Relaxed structures from a DFT study of cleavage through a sheet of interstitial He in the (111) plane of Si (Fd-3m); 1.95 He per nm² or 1 per 4 primitive cells of the plane, neutral cell, cut between atomic planes 2.36 Å apart

They can include metastable forms, forms that only their symmetry keeps from distorting, and reference structures, such as a clean host or a free molecule. Many lattices were held, and may come from another functional. Learned potentials proposed many of the starting structures, and made any amorphous part.

A slab (1 He and 48 Si atoms), relaxed in r2SCAN with the first 16 atoms held:
49
Lattice="7.6933 0 0 3.8467 6.6626 0 0 0 29" pbc="T T F"
Si 0 0 12.532
Si 3.847 0 12.532
Si 1.923 3.331 12.532
Si 5.77 3.331 12.532
Si 1.923 1.11 13.317
Si 5.77 1.11 13.317
Si 3.847 4.442 13.317
Si 7.693 4.442 13.317
Si 1.923 1.11 15.672
Si 5.77 1.11 15.672
Si 3.847 4.442 15.672
Si 7.693 4.442 15.672
Si 3.847 2.221 16.458
Si 7.693 2.221 16.458
Si 5.77 5.552 16.458
Si 9.617 5.552 16.458
Si 7.694 1.142 5.842
Si 3.847 1.14 5.859
Si 1.923 0.016 6.335
Si 5.771 0.016 6.336
Si 5.771 4.501 7.118
Si 9.617 4.502 7.118
Si 3.847 3.114 7.168
Si 7.695 3.11 7.166
Si 5.771 5.48 9.336
Si 9.617 5.48 9.336
Si 3.847 2.283 9.402
Si 7.693 2.282 9.401
Si 3.847 6.651 10.077
Si 7.694 6.652 10.077
Si 1.923 3.315 10.249
Si 5.77 3.315 10.25
Si 5.77 5.567 18.739
Si 9.616 5.567 18.739
Si 3.847 2.231 18.913
Si 7.694 2.231 18.912
Si 3.846 6.601 19.587
Si 7.693 6.601 19.587
Si 5.77 3.402 19.654
Si 9.617 3.403 19.651
Si 3.848 5.77 21.821
Si 7.695 5.771 21.821
Si 5.771 4.381 21.872
Si 9.618 4.381 21.869
Si 1.925 2.203 22.65
Si 5.771 2.206 22.655
Si 3.848 1.079 23.139
Si 7.695 1.079 23.137
He 6.662 4.002 28.513

A periodic cell of the crystal with a sheet of the guest (HeSi48), relaxed in r2SCAN with its height free:
{"group": "P3m1", "cell": {"a": 7.693, "c": 18.888}, "sites": [["He", "1a", 0, 0, 0.9794], ["Si", "1a", 0, 0, 0.1066], ["Si", "1a", 0, 0, 0.2307], ["Si", "1a", 0, 0, 0.604], ["Si", "1a", 0, 0, 0.7289], ["Si", "1b", "1/3", "2/3", 0.0622], ["Si", "1b", "1/3", "2/3", 0.4377], ["Si", "1b", "1/3", "2/3", 0.5622], ["Si", "1b", "1/3", "2/3", 0.9371], ["Si", "1c", "2/3", "1/3", 0.2709], ["Si", "1c", "2/3", "1/3", 0.3957], ["Si", "1c", "2/3", "1/3", 0.7693], ["Si", "1c", "2/3", "1/3", 0.8938], ["Si", "3d", 0, 0.5, 0.6037], ["Si", "3d", 0.0001, 0.5, 0.2292], ["Si", "3d", 0.0004, 0.5002, 0.7284], ["Si", "3d", 0.1668, 0.3336, 0.3959], ["Si", "3d", 0.1668, 0.3337, 0.7704], ["Si", "3d", 0.167, 0.3341, 0.2713], ["Si", "3d", 0.1672, 0.3344, 0.8951], ["Si", "3d", 0.3332, 0.1666, 0.5622], ["Si", "3d", 0.3333, 0.1667, 0.4375], ["Si", "3d", 0.3345, 0.1672, 0.0628], ["Si", "3d", 0.3381, 0.1691, 0.9366], ["Si", "3d", 0.5, 0.0001, 0.1044]]}
